Relaxed structures from a DFT study of these cases:
- an O vacancy with added H near the interface of amorphous HfO2 on amorphous In3GaZn2O8
- an O vacancy near the interface of amorphous HfO2 on amorphous In3GaZn2O8

They can include metastable forms and reference structures, such as a clean host or a free molecule. Learned potentials proposed many of the starting structures, and made any amorphous part.

A periodic cell (Ga10HHf40In30O159Zn20, charge +2, net moment 1 μB), relaxed in r2SCAN:
260
Lattice="11 0 0 0 11 0 0 0 26.6804" pbc="T T T"
O 4.383 5.719 0.335
In 1.741 9.232 0.272
O 5.098 10.96 0.497
Ga 0.846 4.055 0.729
O 3.492 8.24 0.733
In 9.635 1.802 0.926
O 10.507 5.354 0.877
Zn 5.076 1.826 1.076
O 0.433 7.739 1.122
O 7.009 5.266 1.42
Zn 6.919 7.36 1.434
O 7.426 9.636 1.492
O 8.87 7.312 1.598
In 9.642 9.357 1.781
O 0.603 2.584 1.897
O 0.728 10.167 1.913
In 1.888 0.92 2.013
O 1.962 5.033 1.952
In 4.869 9.485 1.971
In 3.67 6.486 2.108
Zn 7.237 0.363 2.349
In 8.896 5.21 2.303
O 9.267 0.37 2.435
O 3.591 2.117 2.441
Zn 5.916 4.085 2.447
Ga 0.756 6.421 2.41
O 6.437 2.234 2.465
O 9.17 3.155 2.733
O 5.397 7.584 2.763
O 3.142 10.379 2.972
Zn 3.029 3.774 3.266
O 2.13 7.286 3.345
O 4.602 4.999 3.48
O 10.526 5.835 3.638
O 5.769 10.662 3.577
In 1.57 9.205 3.744
Zn 4.245 0.839 3.869
Zn 7.76 2.428 3.892
O 10.302 9.047 3.896
In 0.013 3.351 3.956
O 0.75 1.231 4.247
O 7.909 5.562 4.221
In 9.978 0.107 4.453
In 5.778 6.547 4.648
In 9.245 7.322 4.589
O 8.012 0.641 4.822
O 1.857 3.939 4.766
O 7.3 8.036 4.877
In 6.64 9.873 5.324
O 3.559 1.274 5.577
O 7.012 3.052 5.595
O 9.788 3.59 5.636
Ga 8.075 4.584 5.824
O 3.878 6.948 5.767
O 1.895 9.35 5.851
In 2.614 5.293 6.137
In 1.578 0.98 6.215
O 6.334 5.449 6.335
O 10.621 0.016 6.494
O 10.018 7.709 6.48
Ga 3.391 8.489 6.643
O 4.839 9.672 6.559
In 7.657 1.379 6.777
Zn 5.435 3.542 6.786
Zn 0.207 9.145 6.882
Ga 4.339 0.413 7.019
O 7.577 10.312 7.154
O 3.745 4.177 7.445
O 5.674 1.537 7.504
O 8.818 5.109 7.539
O 1.038 5.538 7.456
In 10.707 3.917 7.556
O 0.817 2.151 7.893
Ga 9.247 6.899 7.887
O 2.801 0.273 8.008
O 8.947 2.206 8.118
Zn 6.315 6.05 8.113
O 2.955 8.111 8.449
O 7.624 7.426 8.534
In 10.267 0.587 8.573
O 6.211 3.91 8.663
O 0.331 9.722 8.8
Zn 1.443 6.718 8.968
In 7.128 9.396 8.955
Zn 2.189 1.979 9.255
In 8.133 3.792 9.345
O 10.432 7.008 9.323
Zn 5.809 1.856 9.498
In 4.201 4.461 9.496
In 2.304 9.867 9.578
O 10.155 4.276 9.782
O 5.441 6.17 9.831
O 8.976 10.031 9.771
O 4.006 2.424 9.881
O 6.297 0.039 10.02
O 2.723 5.875 10.241
Ga 10.389 8.8 10.303
In 4.063 7.546 10.536
O 10.105 1.302 10.57
O 2.008 0.594 10.707
O 7.365 2.442 10.765
Ga 9.777 5.931 10.822
O 1.225 8.208 10.806
O 6.154 8.642 10.785
O 1.67 3.148 11.049
In 8.201 0.548 11.118
O 8.036 5.121 11.159
O 3.691 9.478 11.15
O 9.082 7.646 11.348
In 6.963 6.865 11.435
In 10.666 3.091 11.51
Ga 5.364 10.261 11.555
Zn 0.521 0.416 11.855
In 3.437 1.931 11.889
In 2.057 4.945 12.026
O 3.996 4.066 12.133
O 10.814 5.242 12.214
O 10.62 9.753 12.175
O 5.316 1.035 12.326
Zn 7.121 3.504 12.324
O 4.971 6.857 12.512
O 7.646 10.413 12.759
In 1.186 8.412 12.874
O 10.734 1.671 13.113
In 8.979 8.797 13.155
Ga 4.771 5.211 13.297
O 2.487 1.005 13.523
O 7.738 2.051 13.527
O 2.108 6.532 13.476
O 5.107 9.918 13.574
O 7.439 7.481 13.691
O 6.369 4.455 13.773
O 1.246 3.956 13.935
Zn 5.629 8.119 13.903
O 10.536 7.588 13.973
Hf 6.359 0.515 14.172
Hf 0.13 5.677 14.32
Zn 3.344 10.444 14.298
H 7.914 2.489 14.378
Zn 9.745 0.78 14.63
Hf 1.181 2.087 14.673
O 2.199 8.826 14.694
O 5.099 1.98 15.085
O 4.138 5.297 15.056
O 9.392 5.257 15.209
O 8.125 0.163 15.342
Zn 7.876 6.56 15.322
O 0.459 0.014 15.353
Hf 3.024 7.027 15.418
O 10.369 2.457 15.572
Hf 5.678 3.909 15.733
O 4.82 7.995 15.651
O 1.278 6.045 15.986
O 2.424 2.424 16.226
O 7.446 2.73 16.217
O 5.861 10.822 16.166
O 3.087 10.754 16.268
O 6.745 5.435 16.449
Hf 9.205 3.725 16.553
Hf 1.324 9.822 16.636
Hf 4.327 1.219 16.862
O 7.65 7.918 16.892
Hf 7.764 0.818 17.236
Hf 5.804 8.946 17.152
O 2.542 7.856 17.339
O 10.775 8.215 17.338
O 4.651 3.417 17.366
O 0.118 4.173 17.578
O 9.487 10.687 17.652
Hf 1.992 3.336 17.924
Hf 0.859 6.58 17.931
O 9.195 2.122 18.179
O 8.682 4.788 18.163
O 5.957 1.279 18.303
Hf 9.025 8.776 18.283
Hf 7.036 6.043 18.372
O 5.348 7.424 18.432
O 1.263 10.708 18.447
O 4.511 9.919 18.491
O 7.224 10.002 18.45
O 3.336 1.883 18.672
O 2.246 5.161 18.801
O 0.847 2.165 19.1
Hf 10.459 0.571 19.228
O 5.998 4.806 19.38
Hf 3.675 8.178 19.434
Hf 5.23 2.996 19.463
Hf 10.077 3.713 19.454
O 8.34 7.22 19.471
O 10.713 5.89 19.559
O 1.526 7.68 19.717
O 10.047 9.446 19.934
Hf 5.915 10.733 20.01
Hf 2.488 0.679 20.099
O 6.822 2.409 20.498
O 4.51 1.034 20.713
O 9.807 1.965 20.678
O 8.696 4.523 20.689
O 3.645 6.601 20.719
O 2.7 9.711 20.717
Hf 1.557 5.74 20.753
O 5.079 9.059 20.89
O 0.605 0.181 20.993
O 4.273 3.69 21.148
O 0.489 3.982 21.054
Hf 9.3 6.359 21.158
Hf 0.689 9.076 21.205
O 7.368 10.632 21.325
O 2.279 1.913 21.718
O 0.133 6.971 21.894
Hf 7.513 3.458 21.979
Hf 0.284 2.113 22.11
O 8.026 7.61 22.085
Hf 4.439 5.481 22.261
O 6.443 5.178 22.388
O 2.287 5.615 22.606
Hf 3.915 9.117 22.611
Hf 4.152 2.138 22.658
Hf 8.205 9.524 22.66
O 1.974 8.559 22.815
O 10.226 9.385 22.77
O 4.206 0.016 23.103
O 8.897 5.366 23.06
O 6.206 2.336 23.223
O 8.941 2.595 23.243
O 4.835 7.362 23.28
O 4.064 4.028 23.642
O 0.598 0.653 23.714
O 0.463 3.235 23.81
Hf 7.282 6.577 23.814
Hf 1.374 6.878 23.878
O 8.636 10.913 24.222
O 7.288 8.639 24.266
O 3.217 1.806 24.544
Hf 9.749 4.191 24.535
Hf 7.54 1.68 24.661
Hf 10.509 10.226 24.696
O 6.146 0.171 24.903
O 10.951 5.891 24.905
O 3.761 9.177 24.852
O 5.774 5.772 24.99
O 2.821 6.3 25.087
O 0.598 8.486 25.241
Hf 4.141 0.099 25.26
Hf 1.195 1.863 25.27
O 8.051 3.497 25.448
O 8.425 6.239 25.485
Hf 3.877 4.296 25.614
Hf 4.518 7.365 25.606
Hf 7.282 9.885 26.096
O 10.869 0.525 26.196
O 10.61 3.086 26.178
O 9.293 9.127 26.215
O 5.298 3.11 26.349
O 2.182 3.482 26.272
Zn 6.768 4.647 26.299
Hf 10.043 7.085 26.359
O 2.409 0.292 26.513
O 7.952 0.94 26.601
O 6.071 8.259 26.564

A periodic cell (Ga10HHf40In30O159Zn20, charge +3), relaxed in r2SCAN:
260
Lattice="11 0 0 0 11 0 0 0 26.6804" pbc="T T T"
O 4.387 5.725 0.346
In 1.739 9.233 0.269
O 5.092 10.971 0.513
Ga 0.853 4.056 0.733
O 3.486 8.245 0.746
In 9.643 1.803 0.926
O 10.52 5.363 0.897
Zn 5.065 1.837 1.074
O 0.425 7.755 1.137
O 7.012 5.273 1.428
Zn 6.922 7.368 1.441
O 7.43 9.631 1.497
O 8.872 7.316 1.637
In 9.642 9.363 1.781
O 0.609 2.59 1.914
O 0.728 10.179 1.921
In 1.899 0.924 1.993
O 1.966 5.034 1.961
In 4.87 9.486 1.971
In 3.667 6.493 2.112
Zn 7.227 0.383 2.291
In 8.896 5.207 2.307
O 9.263 0.376 2.441
O 3.589 2.123 2.447
Zn 5.904 4.093 2.429
Ga 0.75 6.418 2.408
O 6.429 2.245 2.47
O 9.171 3.155 2.75
O 5.394 7.588 2.778
O 3.142 10.384 2.978
Zn 3.025 3.781 3.265
O 2.122 7.282 3.354
O 4.603 5.001 3.488
O 10.529 5.83 3.648
O 5.776 10.675 3.571
In 1.568 9.206 3.728
Zn 4.245 0.841 3.866
Zn 7.75 2.418 3.891
O 10.304 9.06 3.905
In 0.016 3.361 3.958
O 7.917 5.565 4.232
O 0.741 1.241 4.264
In 9.975 0.118 4.45
In 5.783 6.543 4.648
In 9.244 7.327 4.572
O 8.014 0.641 4.834
O 1.86 3.941 4.773
O 7.302 8.037 4.883
In 6.64 9.878 5.308
O 3.552 1.28 5.573
O 7.02 3.049 5.602
O 9.797 3.588 5.643
Ga 8.082 4.58 5.825
O 3.874 6.946 5.769
O 1.885 9.354 5.837
In 2.62 5.289 6.143
In 1.575 0.973 6.214
O 6.332 5.444 6.335
O 10.614 0.015 6.495
O 10.021 7.699 6.467
O 4.828 9.677 6.532
Ga 3.382 8.494 6.628
In 7.655 1.373 6.783
Zn 5.44 3.541 6.793
Zn 0.197 9.143 6.871
Ga 4.335 0.414 7.009
O 7.559 10.307 7.149
O 5.67 1.533 7.499
O 3.753 4.182 7.454
O 8.819 5.107 7.539
O 1.043 5.53 7.46
In 10.708 3.916 7.561
O 0.817 2.149 7.889
Ga 9.249 6.898 7.877
O 2.797 0.268 7.996
O 8.947 2.197 8.12
Zn 6.317 6.048 8.111
O 2.946 8.113 8.43
O 7.626 7.43 8.511
In 10.274 0.586 8.577
O 6.216 3.901 8.665
O 0.332 9.718 8.788
Zn 1.445 6.718 8.97
In 7.142 9.393 8.958
Zn 2.188 1.98 9.254
In 8.137 3.79 9.346
O 10.434 7.007 9.314
Zn 5.812 1.847 9.499
In 4.209 4.455 9.511
In 2.303 9.864 9.57
O 10.159 4.269 9.773
O 5.443 6.168 9.823
O 8.986 10.038 9.762
O 4.009 2.415 9.871
O 6.313 0.036 10.017
O 2.729 5.878 10.237
Ga 10.394 8.801 10.301
In 4.071 7.543 10.537
O 10.113 1.304 10.567
O 2.005 0.59 10.696
O 7.373 2.439 10.764
Ga 9.777 5.931 10.814
O 1.229 8.208 10.798
O 6.164 8.635 10.776
O 1.678 3.15 11.033
In 8.215 0.549 11.125
O 8.038 5.127 11.139
O 3.706 9.479 11.12
O 9.086 7.649 11.338
In 6.968 6.864 11.45
In 10.677 3.091 11.511
Ga 5.377 10.258 11.552
Zn 0.533 0.417 11.866
In 3.441 1.928 11.884
In 2.059 4.943 12.024
O 4.007 4.071 12.108
O 10.814 5.234 12.201
O 10.623 9.752 12.165
O 5.32 1.035 12.314
Zn 7.1 3.485 12.322
O 4.975 6.858 12.505
O 7.644 10.405 12.749
In 1.183 8.405 12.87
O 10.728 1.673 13.109
In 8.982 8.797 13.152
Ga 4.77 5.21 13.291
O 2.479 0.999 13.506
O 7.738 2.041 13.52
O 2.108 6.528 13.464
O 5.106 9.917 13.561
O 7.44 7.479 13.682
O 6.371 4.457 13.759
O 1.245 3.95 13.917
Zn 5.63 8.12 13.906
O 10.533 7.581 13.96
Hf 6.357 0.514 14.175
Hf 0.13 5.67 14.319
Zn 3.344 10.444 14.299
H 7.923 2.481 14.368
Zn 9.747 0.78 14.643
Hf 1.182 2.083 14.675
O 2.202 8.824 14.678
O 4.138 5.296 15.045
O 5.096 1.976 15.075
O 9.391 5.256 15.205
O 0.463 0.014 15.345
O 8.123 0.155 15.337
Zn 7.879 6.563 15.325
Hf 3.023 7.029 15.415
O 10.372 2.462 15.567
O 4.819 7.995 15.647
Hf 5.68 3.905 15.729
O 1.276 6.043 15.979
O 2.424 2.429 16.222
O 7.446 2.722 16.205
O 5.858 10.821 16.162
O 3.084 10.755 16.262
O 6.749 5.429 16.445
Hf 9.2 3.725 16.555
Hf 1.323 9.821 16.64
Hf 4.327 1.219 16.862
O 7.648 7.916 16.889
Hf 7.763 0.813 17.235
Hf 5.801 8.945 17.155
O 2.534 7.861 17.327
O 10.772 8.213 17.334
O 4.662 3.41 17.359
O 0.113 4.176 17.577
O 9.486 10.685 17.651
Hf 1.984 3.336 17.925
Hf 0.855 6.577 17.929
O 9.191 2.12 18.176
O 8.677 4.784 18.166
O 5.957 1.276 18.302
Hf 9.023 8.774 18.284
Hf 7.031 6.04 18.372
O 5.343 7.421 18.429
O 7.221 9.999 18.449
O 1.261 10.709 18.445
O 4.509 9.918 18.491
O 3.334 1.885 18.67
O 2.244 5.159 18.799
O 0.842 2.165 19.1
Hf 10.455 0.57 19.229
O 5.997 4.803 19.383
Hf 3.675 8.177 19.438
Hf 5.229 2.994 19.464
Hf 10.073 3.713 19.456
O 8.334 7.218 19.471
O 10.711 5.891 19.56
O 1.526 7.679 19.713
O 10.048 9.443 19.933
Hf 5.913 10.732 20.012
Hf 2.487 0.678 20.099
O 6.818 2.403 20.502
O 4.507 1.031 20.714
O 9.803 1.965 20.68
O 8.697 4.524 20.7
O 3.642 6.599 20.722
O 2.696 9.71 20.72
Hf 1.555 5.74 20.754
O 5.075 9.057 20.891
O 0.603 0.182 20.992
O 0.488 3.981 21.055
O 4.276 3.687 21.153
Hf 9.296 6.362 21.159
Hf 0.687 9.075 21.206
O 7.365 10.63 21.33
O 2.279 1.911 21.72
O 0.132 6.973 21.896
Hf 7.508 3.453 21.981
Hf 0.284 2.113 22.107
O 8.023 7.612 22.091
Hf 4.438 5.479 22.262
O 6.443 5.177 22.396
O 2.285 5.614 22.609
Hf 3.912 9.118 22.612
Hf 4.151 2.136 22.66
Hf 8.2 9.525 22.668
O 1.97 8.56 22.821
O 10.22 9.39 22.775
O 4.211 0.014 23.11
O 8.899 5.373 23.073
O 6.205 2.335 23.235
O 8.933 2.596 23.252
O 4.828 7.364 23.287
O 4.063 4.028 23.648
O 0.597 0.652 23.718
O 0.46 3.233 23.815
Hf 7.284 6.576 23.818
Hf 1.374 6.876 23.879
O 8.63 10.91 24.241
O 7.285 8.636 24.277
O 3.215 1.802 24.549
Hf 9.749 4.191 24.536
Hf 7.537 1.685 24.672
Hf 10.51 10.228 24.696
O 6.146 0.172 24.919
O 10.95 5.893 24.915
O 3.752 9.179 24.863
O 5.773 5.776 24.997
O 2.82 6.301 25.098
O 0.594 8.486 25.248
Hf 4.141 0.099 25.264
Hf 1.196 1.868 25.267
O 8.061 3.494 25.468
O 8.421 6.245 25.505
Hf 3.879 4.303 25.618
Hf 4.516 7.368 25.607
Hf 7.286 9.879 26.095
O 10.87 0.53 26.201
O 10.618 3.095 26.192
O 9.296 9.124 26.228
O 2.191 3.477 26.283
Zn 6.777 4.66 26.3
O 5.304 3.123 26.36
Hf 10.046 7.085 26.364
O 2.41 0.293 26.524
O 7.945 0.94 26.627
O 6.06 8.269 26.582

A periodic cell (Ga10HHf40In30O159Zn20, charge +3), relaxed in r2SCAN:
260
Lattice="11 0 0 0 11 0 0 0 26.6804" pbc="T T T"
O 4.379 5.725 0.342
In 1.733 9.23 0.27
O 5.082 10.97 0.515
Ga 0.84 4.055 0.732
O 3.484 8.244 0.745
In 9.628 1.802 0.925
O 10.507 5.36 0.887
Zn 5.065 1.834 1.081
O 0.422 7.749 1.129
O 7.004 5.271 1.421
Zn 6.913 7.365 1.433
O 7.42 9.637 1.494
O 8.864 7.318 1.609
In 9.636 9.365 1.778
O 0.6 2.589 1.909
O 0.723 10.175 1.918
In 1.887 0.923 2.004
O 1.958 5.038 1.953
In 4.864 9.491 1.979
In 3.661 6.495 2.111
Zn 7.223 0.375 2.326
In 8.89 5.218 2.306
O 9.256 0.377 2.439
O 3.583 2.122 2.447
Zn 5.901 4.099 2.443
Ga 0.748 6.424 2.409
O 6.428 2.248 2.467
O 9.167 3.164 2.735
O 5.39 7.591 2.769
O 3.135 10.384 2.981
Zn 3.022 3.781 3.259
O 2.119 7.289 3.354
O 4.593 5.011 3.488
O 10.521 5.847 3.642
O 5.769 10.677 3.584
In 1.561 9.21 3.739
Zn 4.237 0.842 3.872
Zn 7.752 2.441 3.886
O 10.299 9.069 3.895
In 0.011 3.361 3.952
O 7.911 5.594 4.22
O 0.739 1.24 4.254
In 9.969 0.123 4.453
In 5.776 6.577 4.646
In 9.243 7.343 4.581
O 8.01 0.663 4.829
O 1.853 3.951 4.759
O 7.303 8.069 4.87
In 6.645 9.902 5.335
O 3.54 1.29 5.572
O 7.01 3.082 5.583
O 9.782 3.599 5.623
Ga 8.072 4.613 5.817
O 3.864 6.977 5.768
O 1.884 9.385 5.844
In 2.62 5.306 6.121
In 1.567 0.984 6.218
O 6.325 5.481 6.321
O 10.602 0.043 6.496
O 10.033 7.744 6.459
O 4.828 9.7 6.54
Ga 3.378 8.522 6.64
In 7.666 1.423 6.775
Zn 5.434 3.581 6.778
Zn 0.203 9.181 6.899
Ga 4.33 0.437 7.01
O 7.568 10.359 7.166
O 3.733 4.189 7.443
O 1.036 5.559 7.421
O 5.672 1.557 7.474
In 10.7 3.937 7.54
O 8.825 5.155 7.508
O 0.819 2.174 7.877
Ga 9.266 6.936 7.871
O 2.802 0.295 8.011
O 8.954 2.26 8.105
Zn 6.342 6.076 8.109
O 2.937 8.158 8.443
O 7.639 7.481 8.479
In 10.255 0.629 8.584
O 6.22 3.956 8.619
O 0.342 9.777 8.8
Zn 1.464 6.734 8.925
In 7.167 9.436 8.976
Zn 2.199 2.01 9.232
O 10.477 7.079 9.29
Zn 5.817 1.847 9.448
In 8.132 3.849 9.359
In 4.213 4.478 9.496
In 2.311 9.913 9.613
O 10.203 4.324 9.71
O 5.431 6.188 9.807
O 8.993 10.104 9.794
O 4.025 2.427 9.865
O 6.312 0.057 10.056
O 2.733 5.938 10.225
Ga 10.405 8.871 10.316
In 4.092 7.598 10.521
O 10.092 1.366 10.556
O 1.964 0.645 10.712
O 7.318 2.463 10.685
O 6.159 8.617 10.734
Ga 9.822 6.007 10.771
O 1.229 8.316 10.853
O 1.716 3.217 11.005
O 8.114 5.245 10.989
O 3.765 9.551 11.134
In 8.226 0.616 11.208
O 9.13 7.721 11.33
In 10.697 3.178 11.427
In 6.985 6.869 11.412
Ga 5.484 10.261 11.594
Zn 0.472 0.502 11.895
In 3.409 1.938 11.865
In 2.084 4.997 12.011
O 4.027 4.093 12.081
O 10.858 5.309 12.171
O 10.59 9.836 12.232
Zn 6.592 3.01 12.346
O 5.384 1.199 12.381
O 5.002 6.872 12.507
O 7.468 10.282 12.661
In 1.154 8.472 12.918
O 10.717 1.872 13.058
In 8.954 8.821 13.142
O 7.874 1.783 13.29
Ga 4.821 5.214 13.267
O 2.455 1.021 13.499
O 2.105 6.553 13.463
H 8.759 1.974 13.643
O 5.088 9.984 13.583
O 6.334 4.28 13.715
O 7.438 7.466 13.68
Zn 5.638 8.163 13.889
O 1.238 3.99 13.975
O 10.511 7.623 13.997
Hf 6.399 0.501 14.222
Hf 0.133 5.701 14.297
Zn 3.311 10.482 14.3
Hf 1.085 2.091 14.604
O 2.272 8.802 14.675
O 4.171 5.293 15.016
O 5.089 1.95 15.072
O 9.409 5.197 15.181
Zn 7.909 6.544 15.297
O 0.654 10.88 15.338
O 8.084 0.054 15.38
Hf 3.046 6.998 15.383
Zn 9.895 0.325 15.528
O 4.84 7.992 15.639
O 10.333 2.265 15.666
Hf 5.686 3.87 15.709
O 1.284 6.056 15.971
O 2.381 2.361 16.195
O 7.395 2.659 16.25
O 5.853 10.839 16.216
O 3.162 10.694 16.296
O 6.78 5.396 16.397
Hf 9.17 3.664 16.511
Hf 1.474 9.715 16.726
Hf 4.3 1.235 16.857
O 7.645 7.902 16.886
Hf 5.794 8.929 17.158
Hf 7.666 0.817 17.289
O 4.621 3.401 17.335
O 2.551 7.852 17.324
O 10.778 8.185 17.358
O 0.088 4.138 17.536
O 9.503 10.682 17.571
Hf 1.96 3.296 17.88
Hf 0.853 6.536 17.925
O 8.665 4.727 18.125
O 9.141 2.075 18.212
O 5.903 1.264 18.339
Hf 7.042 6.013 18.332
Hf 9.023 8.75 18.272
O 5.351 7.394 18.423
O 4.516 9.872 18.524
O 7.233 9.998 18.474
O 1.275 10.668 18.472
O 3.308 1.88 18.679
O 2.226 5.122 18.78
O 0.808 2.135 19.07
Hf 10.44 0.554 19.237
O 5.985 4.792 19.336
Hf 10.056 3.684 19.433
O 8.348 7.187 19.441
Hf 5.197 3.001 19.468
O 10.703 5.854 19.541
Hf 3.695 8.138 19.466
O 1.531 7.649 19.708
O 10.028 9.455 19.913
Hf 5.886 10.707 20.035
Hf 2.476 0.664 20.113
O 6.788 2.412 20.503
O 4.486 1.011 20.727
O 9.791 1.94 20.68
O 8.677 4.502 20.671
Hf 1.548 5.702 20.746
O 3.641 6.548 20.716
O 2.691 9.69 20.731
O 5.067 9.023 20.919
O 0.592 0.165 20.994
O 0.469 3.955 21.045
Hf 9.29 6.333 21.148
O 4.26 3.682 21.16
Hf 0.682 9.054 21.198
O 7.345 10.623 21.343
O 2.262 1.903 21.725
O 0.123 6.954 21.872
Hf 7.5 3.447 21.98
Hf 0.264 2.099 22.115
O 8.022 7.592 22.074
Hf 4.426 5.47 22.285
O 6.431 5.169 22.388
O 2.266 5.596 22.607
Hf 3.889 9.115 22.631
Hf 4.137 2.127 22.668
Hf 8.195 9.505 22.662
O 1.948 8.547 22.82
O 10.217 9.373 22.763
O 4.198 0.009 23.118
O 8.89 5.346 23.052
O 6.195 2.326 23.23
O 8.932 2.58 23.243
O 4.799 7.357 23.292
O 0.591 0.641 23.717
O 4.05 4.014 23.657
O 0.451 3.224 23.815
Hf 7.282 6.562 23.813
Hf 1.364 6.86 23.878
O 8.624 10.894 24.229
O 7.282 8.618 24.266
Hf 9.738 4.182 24.537
O 3.204 1.794 24.554
Hf 7.532 1.669 24.661
Hf 10.503 10.216 24.692
O 6.137 0.16 24.915
O 10.941 5.881 24.907
O 3.734 9.175 24.867
O 5.767 5.772 24.989
O 2.81 6.291 25.095
O 0.586 8.475 25.246
Hf 4.132 0.096 25.273
Hf 1.184 1.858 25.271
O 8.041 3.486 25.449
O 8.424 6.225 25.485
Hf 3.863 4.297 25.627
Hf 4.509 7.362 25.609
Hf 7.282 9.876 26.094
O 10.857 0.519 26.196
O 10.602 3.087 26.188
O 9.287 9.12 26.22
O 2.175 3.471 26.283
Zn 6.762 4.645 26.299
O 5.29 3.12 26.364
Hf 10.04 7.082 26.361
O 2.398 0.291 26.526
O 7.943 0.935 26.61
O 6.058 8.264 26.57
